Relaxed crystal structures

CeB6 (Pm-3m), relaxed in PBE:
{"group": "Pm-3m", "cell": {"a": 4.118}, "sites": [["Ce", "1a", 0, 0, 0], ["B", "6f", 0.1987, 0.5, 0.5]]}

SrB6 (Pm-3m), relaxed in PBE:
{"group": "Pm-3m", "cell": {"a": 4.197}, "sites": [["Sr", "1a", 0, 0, 0], ["B", "6f", 0.2032, 0.5, 0.5]]}

KB6 (Pm-3m), relaxed in PBE:
{"group": "Pm-3m", "cell": {"a": 4.223}, "sites": [["K", "1a", 0, 0, 0], ["B", "6f", 0.1991, 0.5, 0.5]]}

CsB6 (Pm-3m), relaxed in PBE:
{"group": "Pm-3m", "cell": {"a": 4.348}, "sites": [["Cs", "1a", 0, 0, 0], ["B", "6f", 0.2023, 0.5, 0.5]]}

RaB6 (Pm-3m), no spin, relaxed in PBE:
{"group": "Pm-3m", "cell": {"a": 4.32}, "sites": [["Ra", "1a", 0, 0, 0], ["B", "6f", 0.2071, 0.5, 0.5]]}

PrB6 (Pm-3m), relaxed in PBE:
{"group": "Pm-3m", "cell": {"a": 4.146}, "sites": [["Pr", "1a", 0, 0, 0], ["B", "6f", 0.1999, 0.5, 0.5]]}

EuB6 (Pm-3m), relaxed in PBE:
{"group": "Pm-3m", "cell": {"a": 4.156}, "sites": [["Eu", "1a", 0, 0, 0], ["B", "6f", 0.2012, 0.5, 0.5]]}

AcB6 (Pm-3m), no spin, relaxed in PBE:
{"group": "Pm-3m", "cell": {"a": 4.203}, "sites": [["Ac", "1a", 0, 0, 0], ["B", "6f", 0.2007, 0.5, 0.5]]}
